Relaxed structures from a DFT study of the reaction Al-O + H2O → Al-OH + H-O of one molecule with one Al-O bond in amorphous MgAl2O4

They can include metastable forms, forms that only their symmetry keeps from distorting, and reference structures, such as a clean host or a free molecule. Many lattices were held, and may come from another functional. Learned potentials proposed many of the starting structures, and made any amorphous part.

A cell of the film after the reaction (30 Al, 2 H, 15 Mg and 61 O atoms), relaxed in r2SCAN+rVV10:
108
Lattice="10.5598 -0.0863 -0.0807 -0.0863 10.4013 -0.0627 -0.0807 -0.0627 10.5396" pbc="T T T"
O 5.815 5.689 0.001
Al 0.275 9.234 -0.016
O 10.417 3.326 0.398
O 1.891 8.684 0.521
Mg 2.683 0.136 0.623
Al 8.905 4.114 0.883
O 0.509 6.151 0.858
O 7.468 3.131 1.021
O 2.605 2.369 1.125
O 5.461 8.689 1.204
Al 1.852 7.18 1.321
O 10.029 9.52 1.432
Al 9.409 0.715 1.529
Mg 5.373 6.748 1.582
Al 1 2.921 1.677
O 3.366 6.368 1.783
O 5.503 1.434 2.222
Al 5.254 10.087 2.269
O 3.429 10.329 2.322
O 0.115 1.692 2.504
Al 6.978 2.295 2.459
O 9.228 4.764 2.479
O 1.51 4.343 2.617
Al 0.184 5.664 2.6
O 8.041 0.852 2.663
Al 3.167 4.987 2.846
Mg 3.797 2.101 2.864
O 4.565 4.002 3
O 0.965 7.308 2.976
O 6.209 6.385 3.299
Mg 10.26 8.869 3.262
O 8.384 8.477 3.687
O 7.091 3.435 3.809
H 4.059 7.66 3.837
O 5.972 9.615 3.799
Al 5.911 4.742 3.946
Al 2.883 9.82 3.891
Al 7.766 10.165 4.04
O 3.2 8.041 4.088
O 1.216 9.902 4.295
Mg 0.405 1.363 4.43
O 2.291 2.45 4.425
Mg 8.855 4.277 4.375
Al 7.269 7.346 4.43
O 2.878 5.404 4.543
Al 1.758 6.79 4.508
O 0.349 5.518 4.585
O 9.46 0.159 4.925
O 4.027 0.403 4.966
Al 1.354 4.001 5.007
O 10.312 3.022 5.21
O 8.261 6.04 5.221
O 5.727 5.259 5.641
O 7.144 0.5 5.725
H 3.544 8.294 5.678
Al 5.524 9.827 5.678
O 6.535 8.157 5.846
Al 3.212 1.742 5.862
O 1.272 7.574 5.951
Mg 3.911 4.629 6.282
Mg 9.911 6.717 6.321
O 4.158 8.642 6.346
Mg 0.879 9.5 6.287
O 4.549 2.756 6.353
O 7.97 3.684 6.473
Al 8.768 -0.07 6.607
Mg 6.464 2.292 6.553
O 2.055 3.978 6.622
Al 7.336 5.346 6.677
O 1.97 0.833 6.807
Al 9.538 2.948 6.84
O 9.613 8.731 6.772
Mg 5.276 7.072 6.904
O 3.512 6.279 7.378
O 5.096 0.192 7.465
O 9.469 1.329 7.51
Al 2.012 7.191 7.532
O 8.454 6.452 7.792
O 2.099 8.911 7.992
Al 3.841 9.344 8.039
O 6.14 5.558 8.068
O 0.822 6.071 8.089
O 7.827 9.805 8.067
O 10.277 3.734 8.198
Al 1.439 4.31 8.239
Al 8.613 8.228 8.313
Al 1.954 0.736 8.562
O 6.761 2.106 8.567
Al 5.152 1.208 8.989
O 1.813 2.479 8.957
O 4.716 8.089 8.955
Al 7.68 0.728 9.235
Mg 4.274 5.916 9.198
O 3.525 0.312 9.363
Mg 10.312 2.037 9.367
Al 7.136 6.135 9.447
O 9.946 7.992 9.427
Mg 10.081 5.988 9.496
O 2.694 4.743 9.57
O 7.318 7.853 9.675
O 4.632 2.705 9.799
O 0.868 0.313 9.896
O 6.176 0.125 10.04
Mg 6.317 3.625 10.025
Al 2.998 3.105 10.11
O 8.371 5.096 10.11
Al 5.904 8.788 10.075
O 8.911 1.002 10.406

A cell of the film after the gas was taken out (30 Al, 15 Mg and 60 O atoms), relaxed in r2SCAN+rVV10:
105
Lattice="10.5598 -0.0863 -0.0807 -0.0863 10.4013 -0.0627 -0.0807 -0.0627 10.5396" pbc="T T T"
O 8.91 1.101 -0.049
Al 0.247 9.299 -0.008
O 5.853 5.76 0.066
O 10.426 3.348 0.465
O 1.876 8.783 0.488
Mg 2.767 0.185 0.712
Al 8.899 4.157 0.931
O 0.604 6.248 0.886
O 7.439 3.196 1.018
O 2.627 2.302 1.155
Al 1.939 7.305 1.338
O 5.718 8.723 1.341
O 10.06 9.579 1.48
Al 9.439 0.773 1.596
Al 1.062 2.952 1.721
O 3.462 6.485 1.697
Mg 5.473 6.812 1.659
O 5.477 1.414 2.206
Al 6.956 2.275 2.416
O 3.473 10.109 2.433
Al 5.28 10.071 2.36
O 1.676 4.43 2.509
O 9.313 4.792 2.528
O 0.153 1.751 2.582
Al 0.303 5.655 2.567
O 8.077 0.896 2.725
Al 3.266 5.16 2.845
O 1.074 7.364 3.026
Mg 3.84 2.092 3.066
O 4.53 4.004 3.057
Mg 10.338 8.92 3.308
O 6.249 6.303 3.386
O 7.086 3.368 3.818
O 8.452 8.476 3.806
O 6.075 9.691 3.856
Al 5.899 4.655 3.973
Al 3.058 9.873 4.146
Al 7.824 10.195 4.112
Mg 8.837 4.233 4.4
O 3.188 5.946 4.424
O 1.32 9.907 4.356
Mg 0.468 1.364 4.508
O 2.248 2.591 4.55
Al 7.32 7.305 4.455
O 0.521 5.402 4.55
Al 1.681 6.763 4.572
O 4.073 0.878 4.817
O 9.52 0.181 4.998
O 3.854 8.671 5.121
Al 1.304 3.938 5.23
O 10.291 3.026 5.328
O 8.264 5.992 5.28
Mg 4.59 6.896 5.593
Al 5.495 9.595 5.626
O 5.644 5.037 5.695
O 7.175 0.393 5.828
O 6.307 7.924 5.789
Al 3.181 1.849 5.991
O 1.121 7.505 5.985
Mg 0.899 9.482 6.308
Mg 9.791 6.774 6.437
Mg 6.55 2.211 6.521
O 7.944 3.668 6.469
Al 8.796 -0.046 6.698
O 2.233 4.069 6.715
Al 7.222 5.319 6.735
O 1.895 0.905 6.814
O 9.565 8.727 6.837
Al 9.491 2.969 6.923
O 4.527 2.448 7.024
Mg 4.273 4.467 7.1
O 3.647 6.441 7.346
O 4.891 10.161 7.291
Al 2.047 7.158 7.482
O 9.51 1.358 7.569
O 8.3 6.459 7.828
O 2.136 8.868 7.873
O 10.287 3.787 8.219
O 6.146 5.092 8.229
O 0.89 6.091 8.202
O 7.856 9.854 8.156
Al 1.464 4.332 8.326
Al 3.769 9.279 8.311
Al 8.523 8.248 8.382
O 6.761 2.046 8.499
Al 1.885 0.86 8.567
Al 5.055 1.295 8.724
O 1.793 2.572 9.032
O 3.449 0.399 9.297
Al 7.575 0.721 9.336
Mg 4.287 6.152 9.335
Mg 10.245 2.06 9.429
Al 7.13 6.096 9.441
O 4.434 8.125 9.416
O 2.861 4.748 9.507
O 9.873 8.025 9.488
Mg 10.137 6.066 9.606
O 7.188 7.846 9.604
O 0.785 0.359 9.841
O 4.66 2.663 9.833
O 6.007 0.131 9.94
Mg 6.282 3.666 9.935
Al 3.061 3.112 10.171
O 8.447 5.198 10.188
Al 5.864 8.813 10.169

A cell of the film with the gas or its products, at a minimum along the reaction's path (30 Al, 2 H, 15 Mg and 61 O atoms), relaxed in r2SCAN+rVV10:
108
Lattice="10.4518 0.0204 -0.0402 0.0217 10.2673 0.183 -0.0397 0.1806 10.4863" pbc="T T T"
O 2.239 0.387 0.222
O 7.155 3.273 0.421
O 1.286 7.821 0.412
O 3.91 7.904 0.537
Mg 4.953 9.533 0.486
Al 6.512 4.954 0.601
Mg 9.932 6.439 0.606
O 8.501 8.035 0.706
Al 0.875 9.52 0.74
Al 8.306 9.877 0.689
Al 8.863 2.834 1.037
O 9.852 4.375 1.005
O 6.417 6.691 1.002
Mg 5.449 2.532 1.289
O 3.482 2.881 1.386
O 8.467 1.073 1.521
Al 2.463 4.303 1.53
Al 2.971 1.214 1.635
Al 2.598 7.527 1.643
O 4.575 0.573 1.75
O 6.604 9.426 1.676
O 3.187 5.882 2.044
O 5.765 4.469 2.242
Al 6.917 7.791 2.273
O 0.186 9.322 2.35
O 0.147 6.37 2.494
Al 4.778 5.794 2.835
Al 5.912 0.264 2.886
O 9.409 2.842 2.898
Al 10.085 4.65 2.856
O 8.269 5.243 2.89
O 1.512 4.022 3.028
O 2.583 8.594 3.032
O 2.036 1.108 3.09
O 6.241 2.062 3.094
Al 10.05 7.872 3.132
H 8.318 6.205 3.198
O 5.459 7.34 3.344
Al 8.571 1.241 3.394
O 8.301 7.663 3.41
H 7.711 4.843 3.625
Al 1.253 9.776 3.886
Al 5.702 3.504 4.016
O 7.421 10.131 4.035
Mg 0.696 2.334 4.098
O 4.246 4.657 4.139
O 10.133 0.592 4.19
Mg 4.067 8.493 4.316
Al 2.544 4.406 4.469
O 4.924 10.209 4.531
O 10.137 4.63 4.744
O 0.403 8.257 4.666
Mg 3.428 1.244 4.755
O 6.946 4.443 4.888
Mg 7.673 8.466 5.062
O 8.111 1.822 5.193
Mg 6.372 0.933 5.365
O 2.365 2.892 5.371
O 2.172 10.098 5.446
O 5.051 2.441 5.451
O 2.107 5.723 5.528
Mg 8.709 3.611 5.649
Al 9.485 0.901 5.887
O 0.044 2.312 6.136
Al 0.496 5.348 6.145
O 6.672 7.231 6.19
Al 6.645 5.502 6.284
O 3.874 8.058 6.25
Al 10.407 8.25 6.292
O 8.994 9.323 6.321
O 9.843 6.642 6.625
Mg 3.554 6.226 6.718
Al 2.656 9.217 6.849
O 5.07 4.953 6.936
Al 1.531 2.784 7.02
Al 4.909 3.197 7.04
O 8.055 4.862 7.266
Mg 5.508 8.425 7.282
O 6.488 10.161 7.292
O 1.216 8.457 7.517
O 0.939 4.37 7.574
O 9.108 0.855 7.664
O 6.288 2.59 7.98
O 3.398 2.881 7.973
Al 8.135 9.667 7.998
O 3.475 10.194 7.986
Al 8.843 6.315 8.136
O 1.307 1.67 8.465
O 8.26 7.987 8.492
Al 6.079 0.951 8.572
O 3.213 6.501 8.637
Mg 7.61 3.747 8.933
Al 3.017 1.161 8.96
Al 10.099 1.397 8.963
Mg 1.433 7.222 9.06
Mg 3.353 4.53 9.175
O 10.233 6.233 9.215
O 5.716 7.957 9.174
Mg 0.238 4.347 9.608
O 7.36 10.335 9.639
O 4.716 1.088 9.661
O 9.37 2.84 9.654
O 7.667 5.752 9.664
Al 4.47 6.912 9.855
Al 7.282 7.509 9.958
O 4.94 5.194 10.134
O 9.942 10.344 10.288
O 1.913 4.7 10.405

A cell of the film with the gas or its products, at a minimum along the reaction's path (30 Al, 2 H, 15 Mg and 61 O atoms), relaxed in r2SCAN+rVV10:
108
Lattice="10.4518 0.0204 -0.0402 0.0217 10.2673 0.183 -0.0397 0.1806 10.4863" pbc="T T T"
O 2.228 0.469 0.189
O 7.149 3.321 0.405
O 1.246 7.917 0.384
Mg 4.9 9.546 0.5
Al 6.527 4.997 0.601
Mg 9.892 6.6 0.604
O 3.828 7.925 0.654
O 8.542 8.156 0.695
Al 0.864 9.611 0.695
Al 8.252 9.974 0.75
Al 8.923 2.954 1.107
O 6.497 6.715 1.075
Mg 5.489 2.541 1.32
O 3.489 2.943 1.419
O 9.441 4.751 1.359
O 8.331 1.145 1.62
Al 2.941 1.277 1.631
O 0.196 2.325 1.646
Al 2.424 4.313 1.555
H 0.034 1.369 1.675
Al 2.458 7.515 1.733
O 6.547 9.406 1.734
O 4.539 0.611 1.754
O 3.164 5.878 2.068
O 5.857 4.501 2.287
O 0.22 9.453 2.342
Al 6.879 7.784 2.396
O 0.358 6.633 2.462
Al 4.778 5.786 2.833
Al 5.799 0.234 2.936
Al 10.26 5.029 2.923
O 8.742 3.132 3.113
O 1.457 4.152 3.091
Al 9.98 8.024 3.114
O 2.546 8.582 3.134
O 2.112 1.101 3.152
O 6.205 2.038 3.171
H 8.017 3.754 3.317
O 5.411 7.328 3.406
O 8.305 7.615 3.417
Al 8.268 1.302 3.477
Mg 0.664 2.337 3.82
Al 1.278 9.799 3.899
O 9.967 0.773 4.117
Al 5.688 3.521 4.083
O 4.226 4.644 4.122
O 7.288 10.087 4.125
Mg 4.051 8.459 4.38
Al 2.55 4.456 4.522
O 4.798 10.228 4.578
O 9.971 4.948 4.67
O 0.298 8.383 4.675
Mg 3.354 1.28 4.835
O 6.923 4.496 4.882
Mg 7.744 8.439 5.105
O 7.944 1.857 5.291
Mg 6.244 0.912 5.449
O 2.317 2.947 5.389
O 4.988 2.478 5.512
O 2.075 5.811 5.512
O 2.019 10.17 5.526
Mg 8.652 3.698 5.577
Al 9.409 1.038 5.876
O 10.366 2.533 5.985
Al 0.421 5.523 6.1
O 6.667 7.287 6.241
Al 6.63 5.551 6.261
O 3.851 8.126 6.341
Al 10.401 8.408 6.331
O 8.981 9.46 6.364
O 9.805 6.805 6.658
Mg 3.501 6.284 6.787
O 5.041 5.032 6.928
Al 2.634 9.309 6.894
Al 1.397 2.881 6.951
Al 4.882 3.278 7.088
O 8.057 4.945 7.246
Mg 5.531 8.457 7.357
O 6.446 10.223 7.377
O 0.884 4.497 7.486
O 1.211 8.527 7.568
O 9.106 1.001 7.693
O 3.427 10.387 7.941
O 6.259 2.678 8.024
Al 8.125 9.802 8.047
O 3.395 3.004 8.063
Al 8.767 6.422 8.141
O 1.24 1.839 8.442
O 8.198 8.105 8.52
Al 6.049 1.047 8.629
O 3.169 6.541 8.709
Mg 7.601 3.838 8.927
Al 2.988 1.311 8.96
Al 10.052 1.567 9.024
Mg 1.388 7.287 9.077
O 10.172 6.298 9.231
Mg 3.341 4.586 9.288
O 5.648 8.079 9.301
Mg 0.274 4.434 9.404
O 7.33 0.194 9.507
O 7.588 5.854 9.613
O 4.678 1.143 9.695
O 9.366 3.066 9.67
Al 4.406 6.987 9.94
Al 7.258 7.607 10.016
O 9.883 0.246 10.162
O 4.904 5.287 10.225
O 1.804 4.745 10.457

A cell of the film after the reaction (30 Al, 2 H, 15 Mg and 61 O atoms), relaxed in r2SCAN+rVV10:
108
Lattice="10.4518 0.0204 -0.0402 0.0217 10.2673 0.183 -0.0397 0.1806 10.4863" pbc="T T T"
O 2.25 0.354 0.138
O 7.108 3.307 0.415
O 1.221 7.856 0.394
Mg 4.886 9.481 0.525
Al 6.56 5.012 0.629
Mg 9.88 6.567 0.615
O 3.832 7.823 0.699
O 8.57 8.159 0.655
Al 0.843 9.555 0.713
Al 8.315 9.966 0.773
Al 8.912 2.973 1.02
O 6.511 6.732 1.075
O 0.368 2.682 1.213
O 3.367 2.924 1.232
Mg 5.431 2.653 1.383
O 9.247 4.787 1.363
Al 2.122 4.146 1.525
Al 2.947 1.226 1.554
O 8.443 1.179 1.618
O 4.588 0.682 1.711
H 0.584 1.882 1.722
Al 2.418 7.405 1.723
O 6.544 9.396 1.779
O 3.013 5.741 2.127
O 5.809 4.513 2.279
O 0.1 9.35 2.322
Al 6.782 7.753 2.449
O 0.282 6.5 2.498
Al 4.656 5.732 2.814
Al 5.835 0.288 2.932
O 1.903 1.089 2.933
Al 10.121 4.881 2.959
O 8.899 3.133 3.116
Al 9.925 7.912 3.117
O 2.488 8.56 3.059
O 6.234 2.081 3.184
O 1.363 4.025 3.189
H 8.104 3.667 3.33
O 5.288 7.286 3.389
O 8.233 7.581 3.426
Al 8.392 1.294 3.471
Al 1.199 9.769 3.798
Al 5.707 3.529 4.121
O 4.227 4.595 4.149
O 7.346 10.135 4.122
O 10.028 0.751 4.155
Mg 0.851 2.247 4.203
Mg 3.979 8.517 4.349
Al 2.542 4.455 4.506
O 4.833 10.259 4.57
O 9.939 4.937 4.736
O 0.242 8.343 4.664
O 6.974 4.495 4.854
Mg 7.804 8.478 5.1
Mg 3.487 1.22 5.252
O 8.026 1.885 5.292
Mg 6.331 0.933 5.44
O 2.387 2.936 5.437
O 2.06 10.083 5.356
O 2.09 5.812 5.511
O 5.072 2.489 5.587
Mg 8.674 3.711 5.656
Al 9.444 1.028 5.923
O 0.028 2.447 6.092
Al 0.43 5.547 6.104
Al 6.661 5.567 6.211
O 6.714 7.297 6.187
Al 10.419 8.405 6.336
O 3.889 8.168 6.373
O 9.015 9.475 6.394
O 9.815 6.819 6.682
Mg 3.528 6.294 6.789
Al 2.619 9.324 6.821
O 5.086 5.062 6.904
Al 1.491 2.925 7.044
Al 4.894 3.324 7.141
O 8.046 4.949 7.239
O 3.244 0.491 7.347
Mg 5.624 8.417 7.349
O 6.476 10.229 7.375
O 0.883 4.526 7.487
O 1.246 8.542 7.573
O 9.118 1.013 7.721
O 6.216 2.679 8.11
O 3.37 3.084 8.087
Al 8.741 6.427 8.139
Al 8.149 9.812 8.08
O 8.152 8.106 8.496
Al 6.067 1.02 8.639
O 1.231 1.938 8.556
O 3.197 6.529 8.7
Al 2.953 1.307 8.901
Mg 7.534 3.884 8.934
Al 10.037 1.602 9.066
Mg 1.389 7.2 9.096
O 10.124 6.293 9.226
O 5.636 8.099 9.313
Mg 0.239 4.425 9.381
Mg 3.316 4.583 9.418
O 7.346 0.2 9.54
O 4.593 0.903 9.535
O 9.269 3.103 9.593
O 7.55 5.866 9.593
Al 4.427 6.959 9.934
Al 7.26 7.621 10.03
O 9.903 0.246 10.156
O 4.934 5.275 10.232
O 1.719 4.943 10.443

A cell of the film after the gas was taken out (30 Al, 15 Mg and 60 O atoms), relaxed in r2SCAN+rVV10:
105
Lattice="10.4518 0.0204 -0.0402 0.0217 10.2673 0.183 -0.0397 0.1806 10.4863" pbc="T T T"
O 2.223 0.383 0.217
O 7.086 3.221 0.324
O 1.271 7.819 0.413
Al 6.51 4.932 0.541
Mg 4.986 9.491 0.482
Mg 9.882 6.466 0.633
O 3.885 7.897 0.557
O 8.515 8.035 0.684
Al 8.294 9.874 0.723
Al 0.859 9.512 0.764
O 6.454 6.661 1.008
Al 8.759 2.884 1.084
Mg 5.47 2.464 1.261
O 9.334 4.61 1.252
O 3.521 2.846 1.39
O 8.448 1.095 1.543
Al 2.509 4.262 1.536
Al 2.995 1.174 1.628
Al 2.57 7.49 1.661
O 6.636 9.374 1.702
O 4.594 0.521 1.756
O 3.219 5.844 2.011
O 5.886 4.47 2.226
Al 6.962 7.718 2.316
O 0.165 9.274 2.371
O 0.25 6.352 2.484
Al 4.833 5.769 2.794
Al 5.939 0.22 2.896
O 9.453 2.853 2.931
Al 10.166 4.664 2.882
O 1.52 3.996 3.019
O 2.045 1.069 3.071
O 6.278 2.03 3.071
O 2.574 8.554 3.054
Al 10.037 7.797 3.162
O 5.455 7.32 3.343
Al 8.579 1.225 3.412
O 8.321 7.534 3.419
Al 1.25 9.734 3.887
Al 5.794 3.513 3.973
Mg 0.736 2.27 4.075
O 4.277 4.605 4.062
O 7.449 10.099 4.055
O 10.141 0.576 4.207
Mg 4.081 8.462 4.323
Al 2.597 4.384 4.451
O 4.944 10.182 4.54
Mg 3.464 1.226 4.747
O 10.058 4.773 4.686
O 0.389 8.231 4.69
O 6.962 4.479 4.858
Mg 7.746 8.419 5.051
O 8.114 1.83 5.186
O 2.394 2.875 5.346
Mg 6.385 0.918 5.377
O 5.078 2.438 5.429
O 2.182 10.084 5.435
Mg 8.663 3.67 5.513
O 2.124 5.707 5.485
Al 9.491 0.946 5.908
O 0.062 2.359 6.086
Al 0.486 5.399 6.093
Al 6.66 5.509 6.239
O 6.714 7.244 6.214
O 3.886 8.055 6.285
Al 10.416 8.294 6.322
O 9.012 9.372 6.363
Mg 3.532 6.222 6.742
O 9.872 6.682 6.668
O 5.071 4.975 6.908
Al 2.675 9.234 6.853
Al 1.552 2.797 6.989
Al 4.913 3.216 7.007
O 8.086 4.863 7.228
Mg 5.551 8.423 7.283
O 6.493 10.179 7.32
O 0.962 4.401 7.507
O 1.228 8.501 7.54
O 9.107 0.935 7.702
O 6.269 2.601 7.972
O 3.392 2.909 7.956
Al 8.145 9.714 8.029
O 3.467 10.258 7.963
Al 8.806 6.332 8.127
O 1.29 1.736 8.48
O 8.249 8.019 8.502
Al 6.063 0.974 8.587
O 3.147 6.476 8.668
Mg 7.606 3.754 8.879
Al 3.004 1.184 8.97
Al 10.098 1.443 9.028
Mg 1.379 7.256 9.062
Mg 3.313 4.514 9.211
O 10.192 6.212 9.243
O 5.681 7.983 9.203
Mg 0.278 4.346 9.403
O 7.586 5.758 9.574
O 4.701 1.094 9.684
O 7.352 10.369 9.669
O 9.432 2.917 9.765
Al 4.427 6.919 9.858
Al 7.266 7.516 9.96
O 4.888 5.207 10.156
O 9.934 10.367 10.319
O 1.818 4.579 10.452
